Relaxed structures from a DFT study of S substituting for Ni at the Σ5 (210)[001] symmetric tilt grain boundary in fluorite NiSi2

They can include metastable forms and reference structures, such as a clean host or a free molecule. Learned potentials proposed many of the starting structures, and made any amorphous part.

A periodic cell (84 Ni and 168 Si atoms), relaxed in r2SCAN with the first 42 atoms held:
252
Lattice="10.7722 0 0 5.3861 12.0437 0 0 0 25.7388" pbc="T T T"
Si 12.147 4.046 0.102
Si 4.014 4.057 0.12
Ni 2.696 5.966 0.09
Si 9.455 10.068 0.102
Si 12.093 10.079 0.12
Ni 10.775 11.988 0.09
Si 9.263 4.115 0.163
Si 6.57 10.136 0.163
Si 6.797 3.93 0.279
Si 14.876 9.952 0.279
Ni 10.621 0.058 0.409
Ni 7.928 6.08 0.409
Si 1.195 1.73 1.262
Si 4.316 1.717 1.298
Si 9.155 1.817 1.287
Si 12.395 7.739 1.298
Si 6.462 7.84 1.287
Si 9.274 7.751 1.262
Ni 6.696 1.787 1.36
Ni 4.003 7.809 1.36
Ni 10.716 3.628 1.915
Ni 8.023 9.65 1.915
Ni 5.268 3.761 1.99
Ni 13.347 9.783 1.99
Si 3.988 5.501 23.761
Si 6.817 5.533 23.784
Si 9.336 5.643 23.813
Si 12.13 5.596 23.805
Si 12.068 11.523 23.761
Si 9.437 11.618 23.805
Si 14.896 11.555 23.784
Si 6.643 11.665 23.813
Ni 5.478 3.757 24.126
Ni 10.667 3.772 24.136
Ni 7.974 9.794 24.136
Ni 13.557 9.779 24.126
Si 9.615 1.795 24.716
Si 6.922 7.817 24.716
Si 6.573 1.77 24.83
Si 3.88 7.792 24.83
Si 2.765 2.062 25.245
Si 10.844 8.084 25.245
Si 12.137 5.447 2.304
Si 3.983 5.642 2.285
Si 9.444 11.468 2.31
Si 12.064 11.665 2.297
Si 6.719 5.474 2.424
Si 9.374 5.475 2.358
Si 6.679 11.497 2.36
Si 14.797 11.497 2.423
Ni 2.699 1.214 3.02
Ni 10.78 7.234 3.018
Ni 8.158 1.221 3.224
Ni 5.456 7.245 3.213
Si 6.719 2.996 3.588
Si 9.422 9.039 3.642
Si 14.791 9.021 3.598
Si 4.01 3.035 3.688
Si 9.457 3.02 3.744
Si 12.11 3.013 3.654
Si 6.755 9.046 3.731
Si 12.083 9.062 3.693
Ni 2.656 4.874 4.137
Ni 8.104 4.842 4.195
Ni 5.401 10.867 4.193
Ni 10.732 10.901 4.158
Si 1.37 0.593 4.836
Si 4.017 0.617 4.839
Si 9.464 6.611 4.841
Si 12.105 6.636 4.838
Si 6.736 0.584 4.876
Si 9.467 0.591 4.917
Si 4.027 6.62 4.861
Si 6.776 6.613 4.885
Ni 5.391 2.398 5.481
Ni 10.837 2.388 5.515
Ni 8.142 8.412 5.484
Ni 13.45 8.421 5.483
Si 4.031 4.237 5.966
Si 6.755 4.203 5.994
Si 9.452 4.211 6.017
Si 12.155 4.237 6.003
Si 6.748 10.225 6.003
Si 14.821 10.22 5.997
Si 9.443 10.253 6.006
Si 12.105 10.253 6
Ni 5.39 5.998 6.643
Ni 10.798 5.996 6.648
Ni 8.067 12.014 6.644
Ni 13.477 11.998 6.682
Si 4.046 1.751 7.245
Si 6.765 7.786 7.239
Si 1.369 1.772 7.302
Si 6.748 1.754 7.259
Si 9.443 1.76 7.294
Si 4.03 7.795 7.272
Si 9.464 7.79 7.25
Si 12.129 7.803 7.288
Ni 2.738 3.608 7.763
Ni 8.119 3.598 7.794
Ni 5.415 9.613 7.77
Ni 10.774 9.64 7.779
Si 4.083 5.376 8.442
Si 6.741 5.37 8.401
Si 9.404 11.398 8.443
Si 9.533 5.343 8.514
Si 12.057 5.334 8.514
Si 6.734 11.425 8.457
Si 12.145 11.368 8.495
Si 14.814 11.381 8.494
Ni 5.374 1.106 9.046
Ni 8.117 7.145 9.019
Ni 10.764 1.156 9.111
Ni 13.467 7.123 9.076
Si 6.721 2.918 9.54
Si 4.081 2.97 9.548
Si 12.045 3.071 9.571
Si 4.066 8.981 9.623
Si 6.77 8.999 9.56
Si 9.412 9.003 9.57
Si 9.482 3.056 9.713
Si 12.089 8.972 9.658
Ni 5.461 4.759 10.257
Ni 13.482 10.722 10.258
Ni 8.068 10.812 10.268
Si 6.821 6.55 10.79
Si 12.119 6.468 10.845
Si 6.683 0.387 10.925
Si 9.427 0.442 10.945
Si 4.065 0.535 10.889
Si 1.297 0.576 10.941
Si 9.426 6.246 10.861
Si 4.033 6.549 10.875
Ni 7.979 2.258 11.264
Ni 2.671 2.418 11.255
Ni 10.625 8.168 11.255
Ni 5.479 8.299 11.282
Ni 9.517 4.178 11.817
Si 4.021 4.213 11.904
Si 7.104 4.321 11.854
Si 11.915 4.282 11.897
Si 6.449 10.347 11.911
Si 9.558 10.207 11.95
Si 13.398 9.961 12.368
Ni 2.716 5.974 12.888
Ni 10.747 12 12.882
Ni 10.772 0.214 13.047
Si 4.155 1.971 13.041
Si 9.426 2.059 12.979
Si 6.874 7.789 13.038
Si 12.166 7.933 12.968
Si 3.983 7.981 12.99
Si 6.619 1.943 13.056
Si 1.369 2.079 13.151
Si 9.33 8.056 13.173
Ni 8.159 5.887 13.484
Si 7.263 9.977 14.042
Si 15.023 10.379 14.061
Si 6.754 4.176 14.22
Si 9.609 4.204 14.153
Ni 12.13 4.18 14.216
Ni 9.537 10.187 14.238
Si 11.87 10.279 14.165
Si 3.768 4.266 14.266
Ni 8.077 2.349 14.849
Ni 5.436 8.431 14.773
Ni 2.846 2.224 14.871
Ni 10.922 8.218 14.853
Si 12.188 6.34 15.138
Si 4.119 0.324 15.16
Si 1.335 0.503 15.223
Si 6.699 0.521 15.204
Si 9.485 0.552 15.188
Si 4.018 6.621 15.2
Si 9.45 6.541 15.343
Si 6.762 6.56 15.273
Ni 5.34 4.804 15.88
Ni 13.466 10.81 15.866
Ni 7.99 10.797 16.028
Ni 10.708 4.754 16.085
Si 1.372 2.98 16.47
Si 4.045 9.027 16.506
Si 9.461 9.024 16.456
Si 4.06 2.962 16.607
Si 6.712 2.986 16.577
Si 9.392 2.981 16.601
Si 6.704 9.008 16.594
Si 12.153 8.998 16.559
Ni 5.406 1.119 17.046
Ni 10.755 1.155 17.045
Ni 13.491 7.156 17.018
Ni 8.059 7.19 17.088
Si 4.035 5.395 17.717
Si 6.697 5.416 17.706
Si 12.118 5.412 17.744
Si 6.7 11.438 17.743
Si 9.403 11.432 17.728
Si 12.146 11.415 17.699
Si 14.777 11.439 17.689
Si 9.399 5.421 17.771
Ni 10.776 9.65 18.346
Ni 2.696 3.613 18.375
Ni 8.019 3.628 18.384
Ni 5.327 9.643 18.363
Si 1.326 1.81 18.858
Si 4.044 1.774 18.88
Si 6.704 1.775 18.886
Si 9.408 1.801 18.866
Si 4.008 7.81 18.866
Si 6.711 7.834 18.884
Si 9.417 7.845 18.876
Si 12.129 7.813 18.852
Ni 2.679 0.03 19.533
Ni 8.068 0.012 19.508
Ni 5.365 6.036 19.501
Ni 10.774 6.065 19.54
Si 9.408 4.278 20.122
Si 6.709 10.291 20.116
Si 9.424 10.279 20.143
Si 14.788 10.275 20.134
Si 4.017 4.239 20.169
Si 6.704 4.255 20.151
Si 12.116 4.257 20.152
Si 12.096 10.265 20.155
Ni 5.371 2.409 20.649
Ni 10.741 2.44 20.624
Ni 13.449 8.434 20.638
Ni 8.053 8.465 20.635
Si 6.731 0.633 21.309
Si 1.344 0.689 21.332
Si 9.4 0.651 21.298
Si 4.032 6.657 21.305
Si 6.707 6.674 21.295
Si 9.429 6.714 21.335
Si 3.999 0.662 21.362
Si 12.083 6.69 21.366
Ni 8.073 4.921 21.909
Ni 5.376 10.939 21.904
Ni 10.755 10.92 21.947
Ni 2.676 4.898 21.953
Si 6.743 3.052 22.43
Si 9.397 3.091 22.41
Si 6.704 9.116 22.412
Si 14.818 9.074 22.423
Si 4.041 3.046 22.514
Si 12.075 3.081 22.504
Si 9.385 9.105 22.51
Si 12.121 9.069 22.508
Ni 2.653 1.307 23.132
Ni 8.07 1.265 23.112
Ni 5.376 7.287 23.106
Ni 10.734 7.33 23.135

A periodic cell (83 Ni, 1 S and 168 Si atoms), relaxed in r2SCAN with the first 42 atoms held:
252
Lattice="10.7722 0 0 5.3861 12.0437 0 0 0 25.7388" pbc="T T T"
Si 12.147 4.046 0.102
Si 4.014 4.057 0.12
Ni 2.696 5.966 0.09
Si 9.455 10.068 0.102
Si 12.093 10.079 0.12
Ni 10.775 11.988 0.09
Si 9.263 4.115 0.163
Si 6.57 10.136 0.163
Si 6.797 3.93 0.279
Si 14.876 9.952 0.279
Ni 10.621 0.058 0.409
Ni 7.928 6.08 0.409
Si 1.195 1.73 1.262
Si 4.316 1.717 1.298
Si 9.155 1.817 1.287
Si 12.395 7.739 1.298
Si 6.462 7.84 1.287
Si 9.274 7.751 1.262
Ni 6.696 1.787 1.36
Ni 4.003 7.809 1.36
Ni 10.716 3.628 1.915
Ni 8.023 9.65 1.915
Ni 5.268 3.761 1.99
Ni 13.347 9.783 1.99
Si 3.988 5.501 23.761
Si 6.817 5.533 23.784
Si 9.336 5.643 23.813
Si 12.13 5.596 23.805
Si 12.068 11.523 23.761
Si 9.437 11.618 23.805
Si 14.896 11.555 23.784
Si 6.643 11.665 23.813
Ni 5.478 3.757 24.126
Ni 10.667 3.772 24.136
Ni 7.974 9.794 24.136
Ni 13.557 9.779 24.126
Si 9.615 1.795 24.716
Si 6.922 7.817 24.716
Si 6.573 1.77 24.83
Si 3.88 7.792 24.83
Si 2.765 2.062 25.245
Si 10.844 8.084 25.245
Si 12.133 5.451 2.293
Si 3.983 5.646 2.28
Si 9.445 11.469 2.307
Si 12.065 11.667 2.289
Si 6.716 5.478 2.422
Si 9.371 5.475 2.357
Si 6.676 11.496 2.359
Si 14.795 11.499 2.421
Ni 2.696 1.214 3.013
Ni 10.777 7.238 3.01
Ni 8.152 1.225 3.221
Ni 5.455 7.249 3.216
Si 6.712 2.998 3.597
Si 12.113 3.02 3.645
Si 9.422 9.043 3.641
Si 14.79 9.024 3.6
Si 4.002 3.039 3.687
Si 9.45 3.025 3.736
Si 6.75 9.053 3.729
Si 12.085 9.062 3.693
Ni 2.652 4.89 4.12
Ni 10.742 10.902 4.148
Ni 8.098 4.849 4.198
Ni 5.399 10.873 4.201
Si 1.378 0.595 4.831
Si 4.017 0.612 4.826
Si 9.454 6.626 4.829
Si 12.1 6.651 4.827
Si 6.732 0.597 4.878
Si 9.46 0.597 4.908
Si 4.024 6.627 4.865
Si 6.769 6.617 4.895
Ni 5.366 2.39 5.486
Ni 10.84 2.396 5.505
Ni 8.136 8.424 5.484
Ni 13.448 8.43 5.498
Si 6.732 4.201 5.989
Si 9.449 4.215 6.006
Si 4.022 4.25 5.953
Si 12.143 4.258 5.971
Si 6.745 10.231 6.011
Si 14.813 10.236 6.003
Si 9.453 10.258 5.995
Si 12.107 10.273 5.999
Ni 10.782 6.019 6.636
Ni 8.089 12.008 6.635
Ni 5.382 5.994 6.659
Ni 13.472 12.032 6.696
Si 6.731 7.805 7.224
Si 1.391 1.751 7.258
Si 4.04 1.755 7.264
Si 6.721 1.782 7.292
Si 9.459 1.77 7.263
Si 4.033 7.803 7.284
Si 9.457 7.827 7.251
Si 12.122 7.824 7.296
Ni 2.71 3.625 7.727
Ni 8.097 3.601 7.76
Ni 5.402 9.619 7.771
Ni 10.774 9.663 7.779
Si 6.756 5.399 8.44
Si 9.4 5.436 8.401
Si 12.095 5.412 8.435
Si 4.084 5.402 8.48
Si 6.763 11.413 8.454
Si 9.404 11.432 8.46
Si 12.141 11.398 8.504
Si 14.824 11.376 8.48
Ni 8.075 7.232 8.998
Ni 10.826 1.143 9.081
Ni 5.372 1.153 9.124
Ni 13.461 7.142 9.087
Si 11.956 3.094 9.414
Si 4.221 3.106 9.453
Si 9.404 2.932 9.559
Si 6.8 2.97 9.642
Si 4.062 8.961 9.645
Si 6.749 9.024 9.576
Si 12.09 9.003 9.642
Si 9.391 9.071 9.577
Ni 10.648 4.806 10.23
Ni 5.501 4.779 10.256
Ni 13.488 10.731 10.257
Ni 8.065 10.898 10.33
Si 9.468 0.394 10.893
Si 6.819 6.486 10.898
Si 9.273 6.56 10.906
Si 12.139 6.57 10.896
Si 4.257 0.429 11.033
Si 6.752 0.396 10.961
S 2.662 3.13 10.977
Si 4.02 6.457 10.958
Si 1.121 0.471 11.137
Ni 8.16 2.243 11.297
Ni 5.467 8.286 11.281
Ni 10.641 8.3 11.262
Si 9.101 4.284 11.874
Si 6.466 10.239 11.89
Si 9.593 10.257 12.017
Si 11.805 4.447 12.172
Si 5.355 3.912 12.349
Si 13.364 9.982 12.367
Si 4.203 1.832 12.922
Si 6.75 1.931 13.042
Si 1.18 1.96 13.049
Si 4.001 7.999 12.988
Si 12.108 8.016 12.993
Si 9.561 1.861 13.073
Ni 13.411 6.133 13.059
Si 6.863 7.913 13.06
Si 9.363 8.088 13.185
Ni 10.968 11.989 13.157
Ni 8.209 5.974 13.408
Ni 5.476 11.869 13.504
Si 3.787 4.295 14.116
Si 9.713 4.186 14.163
Si 6.879 4.252 14.152
Si 7.051 10.16 14.18
Si 14.874 10.232 14.193
Ni 12.213 4.208 14.285
Ni 9.471 10.212 14.267
Si 11.919 10.224 14.266
Ni 2.82 2.195 14.656
Ni 8.15 2.386 14.833
Ni 5.425 8.376 14.821
Ni 10.889 8.243 14.899
Si 4.104 0.35 15.17
Si 6.752 0.536 15.235
Si 12.176 6.386 15.211
Si 4.009 6.562 15.186
Si 1.373 0.525 15.315
Si 9.462 0.507 15.287
Si 6.764 6.538 15.26
Si 9.451 6.527 15.332
Ni 5.362 4.767 15.884
Ni 13.453 10.784 15.962
Ni 10.718 4.763 16.109
Ni 8.023 10.805 16.124
Si 1.393 2.967 16.399
Si 4.046 2.924 16.464
Si 6.732 2.991 16.537
Si 9.441 9.019 16.498
Si 9.416 2.981 16.635
Si 4.054 8.999 16.561
Si 6.713 9.004 16.619
Si 12.144 8.969 16.614
Ni 5.412 1.131 17.021
Ni 13.511 7.147 17.046
Ni 10.772 1.161 17.092
Ni 8.057 7.173 17.086
Si 4.056 5.374 17.702
Si 6.689 5.401 17.702
Si 12.115 11.411 17.734
Si 14.799 11.431 17.735
Si 9.393 5.411 17.779
Si 12.138 5.406 17.755
Si 6.703 11.44 17.792
Si 9.44 11.437 17.77
Ni 2.71 3.582 18.3
Ni 8.017 3.62 18.387
Ni 5.343 9.635 18.398
Ni 10.776 9.627 18.386
Si 1.343 1.811 18.883
Si 4.06 1.779 18.855
Si 6.698 1.782 18.876
Si 9.41 1.806 18.889
Si 4.02 7.795 18.89
Si 6.713 7.815 18.895
Si 9.413 7.828 18.885
Si 12.138 7.796 18.882
Ni 8.062 0.019 19.514
Ni 5.369 6.023 19.511
Ni 10.778 6.051 19.543
Ni 2.701 0.037 19.556
Si 4.019 4.223 20.134
Si 12.126 4.238 20.124
Si 9.409 4.27 20.129
Si 6.728 10.291 20.134
Si 14.784 10.274 20.148
Si 6.706 4.247 20.152
Si 9.421 10.269 20.165
Si 12.104 10.26 20.174
Ni 5.371 2.405 20.649
Ni 10.749 2.441 20.638
Ni 8.054 8.45 20.645
Ni 13.456 8.43 20.654
Si 6.728 0.634 21.314
Si 1.35 0.692 21.34
Si 9.401 0.653 21.304
Si 4.037 6.651 21.311
Si 6.705 6.664 21.303
Si 9.433 6.704 21.34
Si 4.008 0.667 21.376
Si 12.087 6.684 21.372
Ni 2.68 4.886 21.929
Ni 8.074 4.916 21.912
Ni 5.379 10.941 21.905
Ni 10.758 10.917 21.955
Si 6.741 3.049 22.429
Si 9.398 3.091 22.416
Si 6.702 9.111 22.417
Si 14.824 9.072 22.433
Si 4.042 3.043 22.511
Si 12.079 3.081 22.512
Si 9.387 9.1 22.516
Si 12.123 9.065 22.517
Ni 2.654 1.307 23.139
Ni 8.07 1.265 23.113
Ni 5.376 7.285 23.113
Ni 10.735 7.327 23.137

A periodic cell (83 Ni, 1 S and 168 Si atoms), relaxed in r2SCAN with the first 42 atoms held:
252
Lattice="10.7722 0 0 5.3861 12.0437 0 0 0 25.7388" pbc="T T T"
Si 12.147 4.046 0.102
Si 4.014 4.057 0.12
Ni 2.696 5.966 0.09
Si 9.455 10.068 0.102
Si 12.093 10.079 0.12
Ni 10.775 11.988 0.09
Si 9.263 4.115 0.163
Si 6.57 10.136 0.163
Si 6.797 3.93 0.279
Si 14.876 9.952 0.279
Ni 10.621 0.058 0.409
Ni 7.928 6.08 0.409
Si 1.195 1.73 1.262
Si 4.316 1.717 1.298
Si 9.155 1.817 1.287
Si 12.395 7.739 1.298
Si 6.462 7.84 1.287
Si 9.274 7.751 1.262
Ni 6.696 1.787 1.36
Ni 4.003 7.809 1.36
Ni 10.716 3.628 1.915
Ni 8.023 9.65 1.915
Ni 5.268 3.761 1.99
Ni 13.347 9.783 1.99
Si 3.988 5.501 23.761
Si 6.817 5.533 23.784
Si 9.336 5.643 23.813
Si 12.13 5.596 23.805
Si 12.068 11.523 23.761
Si 9.437 11.618 23.805
Si 14.896 11.555 23.784
Si 6.643 11.665 23.813
Ni 5.478 3.757 24.126
Ni 10.667 3.772 24.136
Ni 7.974 9.794 24.136
Ni 13.557 9.779 24.126
Si 9.615 1.795 24.716
Si 6.922 7.817 24.716
Si 6.573 1.77 24.83
Si 3.88 7.792 24.83
Si 2.765 2.062 25.245
Si 10.844 8.084 25.245
Si 12.134 5.444 2.299
Si 3.981 5.641 2.284
Si 9.441 11.467 2.3
Si 12.058 11.658 2.287
Si 6.717 5.473 2.414
Si 9.366 5.469 2.351
Si 6.674 11.492 2.355
Si 14.797 11.491 2.422
Ni 2.693 1.206 3.007
Ni 10.769 7.227 3.012
Ni 8.145 1.213 3.213
Ni 5.46 7.236 3.216
Si 6.706 2.986 3.592
Si 12.11 3.007 3.636
Si 9.41 9.025 3.649
Si 14.797 9.014 3.576
Si 3.997 3.025 3.68
Si 9.444 3.014 3.722
Si 6.756 9.035 3.736
Si 12.071 9.054 3.667
Ni 2.65 4.869 4.138
Ni 10.722 10.885 4.139
Ni 8.093 4.833 4.186
Ni 5.407 10.856 4.2
Si 1.378 0.581 4.828
Si 4.007 0.598 4.824
Si 9.445 6.604 4.826
Si 12.09 6.627 4.823
Si 6.714 0.578 4.859
Si 9.457 0.573 4.888
Si 4.028 6.604 4.859
Si 6.769 6.595 4.896
Ni 13.446 8.417 5.427
Ni 5.352 2.37 5.472
Ni 10.829 2.376 5.481
Ni 8.131 8.395 5.511
Si 4.018 4.213 5.97
Si 6.718 4.176 5.967
Si 9.436 4.188 5.989
Si 12.134 4.218 5.982
Si 6.751 10.215 6.013
Si 9.44 10.244 5.995
Si 12.092 10.232 5.97
Si 14.813 10.198 5.986
Ni 10.766 5.981 6.634
Ni 8.087 12.008 6.636
Ni 13.452 11.981 6.649
Ni 5.385 5.962 6.662
Si 9.432 1.728 7.214
Si 1.372 1.752 7.247
Si 4.038 7.791 7.202
Si 12.111 7.807 7.207
Si 6.7 1.73 7.261
Si 4.043 1.759 7.286
Si 6.741 7.748 7.265
Si 9.439 7.768 7.284
Ni 8.069 3.535 7.711
Ni 2.7 3.596 7.759
Ni 5.404 9.584 7.77
Ni 10.773 9.62 7.765
Si 6.734 5.3 8.447
Si 9.388 5.333 8.387
Si 12.107 5.351 8.405
Si 6.752 11.373 8.429
Si 9.407 11.382 8.44
Si 14.805 11.354 8.428
Si 4.062 5.325 8.452
Si 12.136 11.375 8.469
Ni 13.459 7.171 8.942
Ni 10.778 1.106 8.995
Ni 5.375 1.1 9.078
Ni 8.072 7.101 9.065
Si 9.398 2.894 9.504
Si 1.332 2.954 9.539
Si 6.751 2.915 9.608
Si 6.736 8.921 9.579
Si 4.051 8.98 9.627
Si 9.406 8.976 9.564
Si 12.121 9.022 9.614
Si 4.014 2.95 9.65
Ni 5.434 4.69 10.243
Ni 10.689 4.712 10.181
Ni 13.499 10.761 10.226
Ni 8.075 10.742 10.253
Si 4.152 6.549 10.629
Si 11.966 6.613 10.597
Si 1.205 0.422 10.908
Si 6.694 0.416 10.936
Si 9.491 0.419 10.869
Si 4.089 0.482 10.902
Si 6.806 6.381 10.984
Si 9.34 6.512 10.957
Ni 2.564 2.17 11.246
Ni 8.138 2.224 11.252
Ni 5.43 8.26 11.322
Ni 10.698 8.311 11.273
Si 9.173 4.185 11.831
Si 6.511 10.236 11.873
Si 11.961 4.011 11.966
Si 9.584 10.271 11.984
S 2.622 5.745 12.056
Si 5.247 3.956 12.407
Si 13.376 10.258 12.387
Ni 5.412 0.058 12.991
Si 4.053 1.938 12.993
Si 9.592 1.91 13.012
Si 6.699 1.987 12.978
Si 12.247 8.216 12.988
Si 6.918 7.91 13.052
Si 3.946 8.117 13.084
Si 1.338 1.98 13.185
Ni 8.259 5.886 13.227
Si 9.339 8.093 13.156
Ni 5.564 12.012 13.413
Si 6.877 4.276 14.136
Si 9.727 4.171 14.154
Si 7.06 10.236 14.168
Si 11.831 10.342 14.223
Si 14.975 10.333 14.151
Ni 12.126 4.15 14.282
Si 3.726 4.342 14.274
Ni 9.486 10.244 14.253
Ni 8.146 2.387 14.784
Ni 10.926 8.233 14.844
Ni 5.521 8.463 14.831
Ni 2.839 2.248 14.892
Si 4.123 0.374 15.177
Si 6.74 0.587 15.199
Si 4.036 6.642 15.21
Si 6.809 6.571 15.232
Si 9.482 0.551 15.265
Si 12.201 6.355 15.261
Si 9.449 6.54 15.281
Si 1.393 0.537 15.36
Ni 5.424 4.822 15.919
Ni 13.462 10.818 15.902
Ni 10.688 4.777 16.124
Ni 8.055 10.827 16.124
Si 1.368 3.006 16.497
Si 6.762 3.012 16.53
Si 4.074 9.033 16.537
Si 9.481 9.037 16.467
Si 4.104 3.01 16.576
Si 9.399 2.984 16.62
Si 6.749 9.042 16.642
Si 12.164 8.989 16.576
Ni 5.441 1.161 17.021
Ni 10.754 1.164 17.099
Ni 8.088 7.201 17.069
Ni 13.53 7.186 17.08
Si 4.077 5.416 17.715
Si 6.727 5.435 17.731
Si 12.143 11.429 17.713
Si 14.786 11.44 17.721
Si 9.392 5.434 17.796
Si 12.142 5.44 17.753
Si 6.715 11.453 17.791
Si 9.463 11.466 17.771
Ni 2.718 3.634 18.362
Ni 8.03 3.626 18.392
Ni 5.344 9.656 18.395
Ni 10.798 9.652 18.365
Si 1.349 1.833 18.882
Si 4.067 1.801 18.866
Si 6.715 1.792 18.885
Si 9.409 1.81 18.899
Si 4.032 7.824 18.91
Si 6.725 7.834 18.884
Si 12.15 7.829 18.886
Si 9.433 7.854 18.875
Ni 8.065 0.019 19.518
Ni 5.384 6.046 19.524
Ni 10.789 6.076 19.546
Ni 2.706 0.056 19.552
Si 6.71 4.257 20.15
Si 9.424 4.285 20.128
Si 6.732 10.31 20.135
Si 4.031 4.25 20.17
Si 12.128 4.264 20.153
Si 9.432 10.284 20.151
Si 12.11 10.266 20.173
Si 14.79 10.281 20.152
Ni 10.756 2.45 20.639
Ni 8.062 8.469 20.633
Ni 5.377 2.414 20.653
Ni 13.461 8.443 20.67
Si 6.73 0.638 21.315
Si 1.356 0.698 21.342
Si 9.407 0.659 21.304
Si 4.041 6.662 21.317
Si 6.718 6.682 21.31
Si 9.435 6.718 21.339
Si 4.011 0.674 21.379
Si 12.093 6.696 21.377
Ni 8.079 4.923 21.905
Ni 5.385 10.948 21.908
Ni 2.682 4.901 21.953
Ni 10.758 10.92 21.952
Si 6.748 3.055 22.431
Si 9.4 3.094 22.415
Si 6.707 9.116 22.414
Si 14.831 9.081 22.439
Si 4.043 3.048 22.515
Si 12.083 3.087 22.515
Si 9.39 9.106 22.515
Si 12.122 9.07 22.519
Ni 2.655 1.31 23.14
Ni 8.072 1.267 23.112
Ni 5.38 7.289 23.115
Ni 10.735 7.33 23.139
